Relaxed surfaces of Ni2Ta9S6 (P-62m)

Miller indices refer to the conventional cell with roughly a = 10.2 Å, c = 3.4 Å. A slab's termination, or an adsorbate's site, needn't be the most stable one. Unless it was free, the lattice is the bulk crystal's, which may come from another functional.

A (10-10) slab (8 Ni, 24 S and 36 Ta atoms), relaxed in r2SCAN:
68
Lattice="3.3867 0 0 0 20.2887 0 0 0 32.4705" pbc="T T F"
S 1.693 2.806 7.178
S 0 6.774 7.331
Ta 0 4.416 7.765
Ta 1.693 6.483 9.164
Ta 1.693 16.57 9.546
Ta 1.693 3.365 9.766
S 1.693 8.779 9.784
S 1.693 18.913 9.779
S 0 1.486 9.99
S 0 11.672 9.98
Ta 1.693 13.475 10.074
Ni 0 5.172 10.459
Ni 0 15.22 10.487
Ta 0 7.899 11.437
Ta 0 17.985 11.437
Ta 1.693 0.357 11.471
Ta 1.693 10.457 11.473
Ta 0 2.77 12.204
Ta 1.693 5.44 12.199
Ta 0 12.913 12.287
Ta 1.693 15.582 12.332
Ni 0 0.039 13.275
Ni 0 10.157 13.305
S 0 6.605 13.634
S 0 16.785 13.668
S 1.693 3.705 13.82
Ta 1.693 8.435 13.91
S 1.693 13.838 13.936
Ta 1.693 18.625 13.929
Ta 1.693 1.415 14.482
Ta 1.693 11.508 14.513
S 0 2.106 16.235
S 1.693 7.812 16.235
Ta 0 9.66 16.235
S 0 12.184 16.235
S 1.693 18.013 16.235
Ta 0 19.868 16.235
Ta 1.693 1.415 17.988
Ta 1.693 11.508 17.957
S 1.693 13.838 18.534
Ta 1.693 18.625 18.541
Ta 1.693 8.435 18.561
S 1.693 3.705 18.65
S 0 6.605 18.836
S 0 16.785 18.803
Ni 0 0.039 19.195
Ni 0 10.157 19.166
Ta 1.693 15.582 20.138
Ta 0 12.913 20.183
Ta 0 2.77 20.266
Ta 1.693 5.44 20.272
Ta 1.693 0.357 20.999
Ta 0 7.899 21.033
Ta 1.693 10.457 20.998
Ta 0 17.985 21.033
Ni 0 5.172 22.011
Ni 0 15.22 21.983
Ta 1.693 13.475 22.396
S 0 1.486 22.481
S 0 11.672 22.49
Ta 1.693 3.365 22.705
S 1.693 8.779 22.687
S 1.693 18.913 22.692
Ta 1.693 16.57 22.925
Ta 1.693 6.483 23.307
Ta 0 4.416 24.706
S 0 6.774 25.14
S 1.693 2.806 25.293

A (20-21) slab (8 Ni, 24 S and 36 Ta atoms), relaxed in r2SCAN with the first 27 atoms held:
68
Lattice="10.1443 0 0 5.0722 11.0933 0 0 0 26.0367" pbc="T T F"
Ta 7.374 5.867 11.43
Ta 8.749 8.675 11.403
S 1.376 2.921 11.563
Ta 6.792 2.864 11.607
S 3.005 0 11.677
Ta 5.54 0 11.677
Ta 11.865 8.229 11.747
S 6.448 8.172 11.791
Ta 12.447 5.226 11.925
Ta 3.677 2.418 11.951
Ni 5.072 4.387 12.571
S 8.642 4.129 12.771
Ta 4.747 6.845 12.814
S 7.393 1.034 13.018
Ta 9.819 6.316 13.223
S 13.714 9.033 13.266
Ni 10.144 8.774 13.465
Ta 7.374 7.935 14.112
Ta 8.749 10.743 14.085
S 11.52 4.989 14.245
Ta 6.792 4.932 14.29
S 3.005 2.068 14.359
Ta 5.54 2.068 14.359
Ta 11.865 10.297 14.429
S 6.448 10.24 14.473
Ta 3.677 4.486 14.633
Ta 12.447 7.294 14.607
S 2.603 1.502 7.549
Ta 4.736 2.761 7.701
S 3.465 4.872 7.772
Ni 10.052 4.496 8.144
S 8.225 8.934 8.692
Ta 7.139 3.803 8.893
Ta 8.78 6.487 8.891
Ta 6.542 0.777 9.047
S 6.433 6.124 9.029
Ta 11.844 6.016 9.139
Ta 3.775 0.174 9.271
Ta 10.58 8.936 9.261
Ta 2.378 3.211 9.353
S 8.578 2.056 9.77
Ni 4.97 2.269 9.976
Ta 4.71 4.838 10.106
S 12.514 10.028 10.267
Ta 9.773 4.171 10.472
S 3.541 6.981 10.539
Ni 10.129 6.59 10.847
Ni 5.057 6.532 15.255
S 8.626 6.185 15.506
Ta 4.719 8.956 15.546
S 7.439 3.127 15.763
Ta 9.822 8.321 15.932
Ni 10.062 10.893 16.076
S 8.589 0.015 16.23
Ta 7.478 9.933 16.68
Ta 3.753 1.842 16.752
Ta 5.516 4.148 16.85
Ta 6.845 7.151 16.903
Ta 6.579 1.271 16.994
S 11.557 7.013 17.001
S 3.06 4.157 17.195
Ta 12.266 9.333 17.15
Ta 3.759 6.664 17.257
Ni 4.824 8.838 17.874
S 8.597 8.299 18.28
Ta 9.843 10.407 18.35
S 2.619 0.541 18.507
S 5.669 5.826 18.664

A (21-31) slab (10 Ni, 30 S and 45 Ta atoms), relaxed in r2SCAN with the first 34 atoms held:
85
Lattice="10.6947 0 0 -2.6661 11.9029 0 0 0 26.9551" pbc="T T F"
Ni 2.145 8.658 11.354
S -0.353 4.409 11.53
Ta 1.3 6.316 11.458
Ta 6.327 0.984 11.64
Ta 4.313 9.83 11.72
Ta 5.097 3.755 12.081
Ni 6.956 5.413 12.144
Ta 4.329 6.786 12.077
Ta 1.358 10.911 12.068
S 3.923 1.525 12.232
S 2.914 4.716 12.19
Ta 7.184 7.893 12.192
S 8.621 1.672 12.392
Ta -0.482 8.468 12.716
S 6.604 10.303 12.67
S -0.825 10.934 13.035
Ta 9.124 5.673 13.344
Ni 3.217 10.825 13.725
Ta 2.373 8.484 13.829
S 0.72 6.577 13.901
Ta 7.4 3.151 14.011
Ta 8.052 0.094 14.091
Ta 5.097 1.176 14.44
Ta 5.401 8.954 14.448
Ta 6.169 5.923 14.452
Ni 8.029 7.58 14.515
S 4.995 3.693 14.603
S 3.986 6.884 14.561
Ta 8.256 10.061 14.563
S 9.693 3.839 14.763
S 10.342 0.568 15.041
Ta 0.59 10.635 15.087
S 2.914 1.198 15.406
Ta -0.498 7.84 15.715
Ta 4.889 3.546 7.791
S 4.262 5.924 7.798
S 7.729 6.586 8.247
S 2.375 2.864 8.34
Ta 7.669 4.202 8.26
S 0.282 10.969 8.648
S 9.194 2.354 8.712
Ta 6.74 1.41 8.814
Ni 0.919 6.44 9.009
Ta 0.304 4.11 9.31
Ta 3.133 7.502 9.343
Ta 2.54 10.766 9.558
Ta 3.947 1.209 9.706
Ta 0.33 8.742 9.715
Ta 3.199 4.751 9.776
Ta 5.984 5.753 9.795
Ni 5.62 3.132 9.923
S 4.916 11.374 9.948
Ta 9.112 6.284 10.314
S 5.468 8.137 10.263
S -1.887 8.771 10.628
Ta 8.067 3.538 10.871
Ni 7.062 1.09 16.101
Ta 3.446 10.619 16.215
Ta 8.473 5.31 16.299
S 1.787 8.749 16.314
Ta 9.145 2.311 16.555
Ta 6.267 3.291 16.695
Ta 7.247 8.081 16.849
Ta 6.471 11.088 16.83
S 5.063 9.024 16.945
Ni -1.63 9.841 16.893
Ta 1.297 0.355 16.961
S 6.041 5.797 17.039
S 0.203 6.003 17.132
Ta 4.401 0.821 17.325
S 0.746 2.697 17.789
Ta 0.57 10.109 17.981
Ta 7.19 0.693 18.467
Ta -0.877 4.405 18.547
Ta -1.194 7.49 18.491
S 2.752 10.903 18.751
S 5.516 2.496 18.937
Ni 7.891 3.035 19.007
Ta 7.502 5.645 18.957
Ta 9.966 1.244 19.076
Ta 8.368 10.288 19.137
Ni 1.921 0.366 19.203
S 6.117 11.079 19.431
S 7.284 8 19.588
S -0.297 9.185 20.101

A (11-21) slab (8 Ni, 24 S and 36 Ta atoms), relaxed in r2SCAN with the first 28 atoms held:
68
Lattice="10.6947 0 0 -3.7386 10.02 0 0 0 25.7924" pbc="T T F"
Ta 6.979 1.764 10.861
Ta 8.067 4.628 10.911
Ta -0.787 7.155 10.861
Ta 1.516 9.176 10.911
S 4.459 6.422 11.301
S 9.27 2.51 11.615
S -0.889 9.562 11.615
S 7.725 6.949 11.805
S 3.81 9.667 11.805
Ta 4.024 1.745 11.996
Ta 0.228 4.38 11.996
S 1.841 2.652 12.33
Ni 5.884 3.34 12.45
Ni 1.072 6.68 12.45
Ta 3.256 4.69 12.709
Ta 6.111 5.739 13.083
Ta 3.24 7.732 13.083
Ta 6.327 0.701 13.728
Ta 8.052 3.309 13.677
Ta -1.555 6.173 13.728
Ta 0.286 8.7 13.677
S 5.531 7.967 14.118
S 3.923 1.087 14.432
S -0.353 4.055 14.432
S 8.621 1.192 14.622
S -1.897 8.493 14.622
Ta 5.097 3.289 14.813
Ta 1.3 5.925 14.813
Ta 3.631 2.389 7.768
Ta 0.969 4.237 7.768
S 1.194 1.72 8.025
Ta 5.617 0.139 8.249
S 3.332 4.8 8.202
Ta -1.833 5.311 8.249
S 8.038 0.962 8.411
Ta 6.774 3.006 8.386
Ta 0.449 7.397 8.386
S -1.908 7.868 8.411
S 6.581 5.38 8.926
S 2.74 8.047 8.926
Ta 9.648 2.748 9.074
Ta -0.798 10 9.074
Ni 4.682 1.73 9.768
Ni -0.016 4.991 9.768
Ta 2.216 3.192 9.945
Ta 4.945 4.226 10.27
Ta 2.231 6.11 10.27
S 2.917 4.202 15.159
Ni 6.954 4.955 15.283
Ni 2.211 8.247 15.283
Ta 4.325 6.23 15.527
Ta 7.203 7.296 15.926
Ta 4.318 9.299 15.926
Ta 5.182 0.286 16.408
Ta 7.337 2.258 16.393
Ta -1.544 4.955 16.408
Ta -0.449 7.663 16.393
S 6.557 9.445 17.172
S 5.061 2.587 17.344
S 0.655 5.646 17.344
Ta 6.192 4.891 17.552
Ta 2.418 7.512 17.552
S 3.95 5.689 18.046
Ta 5.324 7.669 18.141
Ni 7.83 6.713 18.158
Ni 3.552 9.683 18.158
S 8.227 3.579 18.286
S 0.478 8.959 18.286

A (10-10) slab (4 Ni, 12 S and 18 Ta atoms), relaxed in r2SCAN with the first 14 atoms held:
34
Lattice="3.3867 0 0 0 10.1443 0 0 0 30.723" pbc="T T F"
Ta 0 2.77 12.248
Ta 1.693 5.397 12.177
Ni 0 0 13.307
S 0 6.575 13.633
S 1.693 3.696 13.852
Ta 1.693 8.424 13.924
Ta 1.693 1.395 14.488
S 0 2.067 16.235
S 1.693 7.824 16.235
Ta 0 9.677 16.235
Ta 1.693 1.395 17.983
Ta 1.693 8.424 18.546
S 1.693 3.696 18.618
S 0 6.575 18.837
S 1.693 2.809 7.184
S 0 6.777 7.341
Ta 0 4.417 7.758
Ta 1.693 6.487 9.167
Ta 1.693 3.346 9.767
S 1.693 8.775 9.811
S 0 1.492 10.027
Ni 0 5.139 10.446
Ta 0 7.86 11.444
Ta 1.693 0.33 11.492
Ni 0 0.008 19.188
Ta 0 2.752 20.239
Ta 1.693 5.426 20.228
Ta 1.693 0.312 21.022
Ta 0 7.842 21.043
Ni 0 5.058 22.066
S 0 1.491 22.534
Ta 1.693 3.3 22.461
S 1.693 8.741 22.717
Ta 1.693 6.401 22.984

A (30-31) slab (10 Ni, 30 S and 45 Ta atoms), relaxed in r2SCAN with the first 33 atoms held:
85
Lattice="10.1443 0 0 5.0722 13.4317 0 0 0 26.4816" pbc="T T F"
Ta 2.302 5.17 11.332
S 1.376 2.84 11.438
Ta 6.792 2.792 11.493
Ta 3.677 2.424 11.919
Ta 4.747 6.935 11.88
S 3.57 9.168 11.886
S 3.005 0 12.133
Ta 5.54 0 12.133
Ni 5.072 4.477 12.133
Ni 10.144 8.954 12.133
Ta 8.749 11.008 12.348
S 8.642 4.264 12.38
Ta 9.819 6.497 12.386
S 6.448 10.592 12.828
Ta 11.865 10.639 12.774
Ta 7.374 8.262 12.934
S 7.393 1.281 13.241
Ta 12.447 7.732 13.547
Ta 6.792 5.354 13.708
S 11.52 5.401 13.653
Ta 3.677 4.986 14.134
Ta 4.747 9.496 14.095
S 13.714 11.73 14.102
S 3.005 2.562 14.348
Ta 5.54 2.562 14.348
Ni 5.072 7.039 14.348
Ni 10.144 11.516 14.348
Ta 3.677 0.138 14.563
S 8.642 6.826 14.595
Ta 9.819 9.059 14.601
S 6.448 13.154 15.043
Ta 11.865 13.201 14.989
Ta 7.374 10.824 15.15
S 3.574 3.927 7.348
S 2.643 0.641 7.728
Ta 4.802 1.849 7.666
Ni 10.266 3.465 7.734
Ta 8.859 5.38 8.113
S 6.491 5.516 8.284
Ta 11.901 5.148 8.523
S 10.779 9.097 8.614
Ta 7.167 3.149 8.678
Ta 2.413 2.626 9.242
Ta 6.568 0.239 9.395
Ta 4.766 4.456 9.604
S 3.515 6.655 9.579
Ta 8.828 13.18 9.745
S 8.107 10.824 9.763
S 8.592 1.579 9.882
Ni 10.115 6.222 9.935
Ni 4.989 1.912 10.006
Ta 9.735 3.769 10.143
Ta 10.576 10.958 10.117
Ta 8.829 8.401 10.18
S 6.486 8.04 10.586
Ta 11.856 8.043 10.6
Ta 7.383 5.725 10.699
S 12.525 12.121 10.986
S 7.426 3.844 15.464
Ta 12.476 10.272 15.783
Ta 6.814 7.946 15.908
S 11.526 7.969 15.89
Ta 4.702 12.182 16.348
Ta 5.57 5.148 16.434
Ta 3.717 7.579 16.391
Ni 5.064 9.751 16.44
Ni 5.01 0.695 16.476
S 8.615 0.963 16.649
Ta 3.774 2.818 16.731
S 3.115 5.155 16.72
S 8.637 9.374 16.853
Ta 9.797 11.568 16.858
Ta 6.589 2.325 17.107
Ta 7.483 13.328 17.248
Ta 12.225 12.838 17.82
S 7.257 6.264 17.862
Ta 6.799 10.617 18.022
S 11.526 10.528 18.18
Ta 5.672 7.945 18.423
Ta 13.888 10.272 18.352
S 2.626 1.892 18.707
Ni 5.028 12.37 18.683
Ta 4.772 0.646 18.81
S 3.416 7.923 19.072
S 8.56 12.004 19.151

A (11-20) slab (6 Ni, 18 S and 27 Ta atoms), relaxed in r2SCAN with the first 29 atoms held:
51
Lattice="3.3867 0 0 0 17.5705 0 0 0 32.3104" pbc="T T F"
S 1.693 6.402 12.522
S 1.693 11.168 12.522
Ta 1.693 2.311 12.866
Ta 1.693 15.26 12.866
Ta 0 4.798 13.448
Ta 0 12.773 13.448
S 1.693 0 13.467
S 0 8.785 14.151
S 0 2.602 14.716
S 0 14.968 14.716
Ta 1.693 7.038 14.823
Ta 1.693 10.533 14.823
Ta 1.693 4.058 15.893
Ta 1.693 13.512 15.893
Ni 0 5.857 16.218
Ni 0 11.714 16.218
Ta 0 8.785 16.686
S 1.693 2.383 17.594
S 1.693 15.187 17.594
Ta 1.693 6.474 17.939
Ta 1.693 11.096 17.939
Ta 0 3.988 18.521
S 1.693 8.785 18.539
Ta 0 13.583 18.521
S 0 0 19.223
S 0 6.183 19.788
S 0 11.387 19.788
Ta 1.693 1.748 19.896
Ta 1.693 15.823 19.896
S 1.693 2.548 7.26
Ta 0 3.651 8.58
S 0 17.479 8.893
S 0 5.916 9.383
Ta 1.693 1.691 9.699
Ta 1.693 15.97 9.899
Ta 1.693 4.739 10.805
Ta 1.693 12.997 11.05
Ni 0 14.627 11.097
Ni 0 2.91 11.232
Ta 0 17.547 11.557
Ta 1.693 12.913 20.737
Ta 1.693 4.718 20.955
Ni 0 2.818 21.288
Ni 0 14.598 21.307
Ta 0 17.531 21.788
Ta 1.693 15.395 22.767
S 1.693 6.466 22.91
Ta 1.693 2.307 23.073
Ta 0 4.775 23.241
S 1.693 17.553 23.717
S 0 2.954 24.805

A (10-11) slab (8 Ni, 24 S and 36 Ta atoms), relaxed in r2SCAN with the first 25 atoms held:
68
Lattice="10.1443 0 0 5.0722 9.4154 0 0 0 27.5557" pbc="T T F"
Ni 5.072 3.951 11.781
S 8.642 3.646 11.898
Ta 8.749 8.394 11.883
S 6.448 7.801 12.111
Ta 11.865 7.868 12.085
Ta 4.747 6.238 12.714
S 3.005 1.218 12.834
Ta 5.54 1.218 12.834
Ta 9.819 5.614 12.954
Ta 6.792 3.983 13.583
S 11.52 4.051 13.557
Ta 3.677 3.458 13.786
S 13.714 8.206 13.77
Ni 10.144 7.901 13.887
Ta 7.374 6.913 14.268
S 7.393 1.827 14.414
Ta 12.447 6.157 14.56
Ni 5.072 5.169 14.941
Ta 3.677 0.197 15.043
S 8.642 4.864 15.058
Ta 11.865 9.087 15.245
S 6.448 9.019 15.271
Ta 4.747 7.456 15.874
S 3.005 2.436 15.994
Ta 5.54 2.436 15.994
S 3.443 5.775 7.342
Ni 9.944 5.202 7.565
S 10.752 8.296 7.601
Ta 7.447 4.529 8.222
Ta 2.308 4.029 8.474
S 8.511 2.467 8.562
Ni 5.09 2.745 8.59
Ta 8.86 7.121 8.783
S 6.488 6.658 8.883
Ta 11.952 6.604 9.01
Ta 4.786 5.013 9.519
S 8.214 9.41 9.586
Ta 9.812 4.363 9.801
Ta 10.682 9.356 9.818
Ta 6.763 2.747 10.423
S 11.569 2.809 10.407
Ta 3.753 2.202 10.577
S 13.764 7.038 10.594
Ni 10.136 6.624 10.721
Ta 7.383 5.699 11.107
S 7.448 0.617 11.29
Ta 12.468 4.962 11.414
Ta 9.742 6.812 16.172
Ta 6.82 5.188 16.711
S 11.476 5.272 16.714
Ta 3.632 4.624 16.955
Ni 10.107 9.171 17.011
S 8.677 0.044 17.181
Ta 7.401 8.063 17.351
Ta 12.408 7.365 17.634
S 7.425 3.047 17.699
Ni 4.972 6.438 17.974
Ta 3.823 1.641 18.286
Ta 6.587 0.96 18.457
S 8.604 6.137 18.546
Ta 5.451 3.865 18.917
Ta 5.235 8.639 18.962
Ta 9.872 8.178 19.138
S 3.03 3.777 19.501
S 7.574 9.266 19.599
Ta 3.521 6.169 19.835
Ta 6.407 6.44 19.814
S 12.215 8.33 20.001

A (21-30) slab (8 Ni, 24 S and 36 Ta atoms), relaxed in r2SCAN with the first 42 atoms held:
68
Lattice="3.3867 0 0 0 26.8394 0 0 0 31.9553" pbc="T T F"
Ta 0 1.047 11.989
Ta 1.693 23.095 12.104
Ni 0 24.922 12.083
S 0 16.332 12.207
Ta 1.693 3.553 12.783
S 0 10.153 12.82
Ta 0 6.105 12.884
Ta 1.693 11.996 13.15
Ta 1.693 15.124 13.638
Ta 1.693 25.854 13.656
S 1.693 1.397 13.809
Ta 1.693 8.564 13.811
S 1.693 21.771 14.091
Ni 0 13.42 14.297
S 0 4.188 14.544
Ta 0 23.522 14.697
S 1.693 17.091 14.992
Ta 0 10.632 15.31
Ta 1.693 5.841 15.425
Ni 0 7.668 15.404
S 0 25.917 15.527
Ta 1.693 13.138 16.103
S 0 19.739 16.141
Ta 0 15.69 16.205
Ta 1.693 21.582 16.471
Ta 1.693 8.6 16.976
Ta 1.693 24.71 16.958
S 1.693 10.983 17.129
Ta 1.693 18.15 17.131
S 1.693 4.517 17.412
Ni 0 23.005 17.618
S 0 13.774 17.864
Ta 0 6.268 18.018
S 1.693 26.676 18.312
Ta 0 20.218 18.63
Ta 1.693 15.426 18.745
Ni 0 17.254 18.724
S 0 8.663 18.848
Ta 1.693 22.724 19.424
S 0 2.485 19.461
Ta 0 25.276 19.525
Ta 1.693 4.328 19.791
S 1.693 2.679 7.247
Ta 0 4.023 8.317
S 0 6.401 8.658
S 0 0.415 9.402
Ta 1.693 2.326 9.817
Ta 1.693 5.541 10.289
S 1.693 12.515 10.612
Ta 1.693 25.939 10.66
Ni 0 3.838 11.056
S 1.693 7.509 11.647
Ta 0 13.898 11.647
Ta 1.693 18.235 20.034
Ta 1.693 7.445 20.267
Ta 1.693 0.945 20.404
S 1.693 20.551 20.495
Ni 0 5.649 20.955
S 0 23.328 21.264
Ta 1.693 25.058 21.806
S 1.693 9.537 21.855
Ta 0 2.941 21.982
Ni 0 26.837 22.034
Ta 0 7.941 22.501
Ta 1.693 5.484 22.803
Ta 1.693 1.024 23.337
S 1.693 3.321 23.872
S 0 6.451 24.38

A (10-11) slab (8 Ni, 24 S and 36 Ta atoms), relaxed in r2SCAN with the first 26 atoms held:
68
Lattice="10.1443 0 0 5.0722 9.4154 0 0 0 27.4383" pbc="T T F"
Ni 5.072 3.951 11.663
S 8.642 3.646 11.781
Ta 8.749 8.394 11.765
S 6.448 7.801 11.994
Ta 11.865 7.868 11.968
Ta 4.747 6.238 12.596
S 3.005 1.218 12.717
Ta 5.54 1.218 12.717
Ta 9.819 5.614 12.837
S 11.52 4.051 13.44
Ta 6.792 3.983 13.466
Ta 3.677 3.458 13.668
S 13.714 8.206 13.653
Ni 10.144 7.901 13.77
Ta 7.374 6.913 14.151
S 7.393 1.827 14.297
Ta 12.447 6.157 14.443
Ni 5.072 5.169 14.823
Ta 3.677 0.197 14.925
S 8.642 4.864 14.941
Ta 11.865 9.087 15.128
S 6.448 9.019 15.154
Ta 4.747 7.456 15.757
S 3.005 2.436 15.877
Ta 5.54 2.436 15.877
Ta 9.819 6.832 15.997
Ni 10.16 5.157 7.48
S 10.769 8.235 7.485
Ta 7.345 4.5 8.089
Ni 5.018 2.982 8.329
S 8.56 2.518 8.402
Ta 2.447 4.047 8.396
Ta 8.836 7.045 8.65
S 6.451 6.66 8.737
Ta 11.929 6.566 8.912
S 8.24 9.401 9.449
Ta 4.731 5.066 9.492
Ta 9.827 4.345 9.673
Ta 10.685 9.349 9.696
Ta 6.748 2.764 10.27
S 11.597 2.825 10.258
Ta 3.776 2.203 10.459
S 13.73 7.046 10.47
Ni 10.135 6.595 10.591
Ta 7.38 5.7 10.981
S 7.443 0.633 11.167
Ta 12.462 4.955 11.319
Ta 6.864 5.201 16.589
S 11.511 5.26 16.616
S 8.648 0.005 16.89
Ta 3.687 4.622 16.872
Ni 10.157 9.18 16.979
Ta 7.445 8.046 17.19
S 7.453 3.02 17.467
Ta 12.423 7.369 17.574
Ni 5.06 6.489 17.882
Ta 3.778 1.594 18.158
S 8.68 6.029 18.288
Ta 6.781 0.959 18.404
Ta 5.509 3.763 18.755
Ta 14.822 8.76 19.014
Ta 9.532 8.209 19.055
S 3.146 3.765 19.343
S 7.277 9.341 19.444
Ta 6.7 6.837 19.508
Ta 3.576 6.242 19.713
S 11.485 7.082 19.921
S 8.284 0.755 20.271
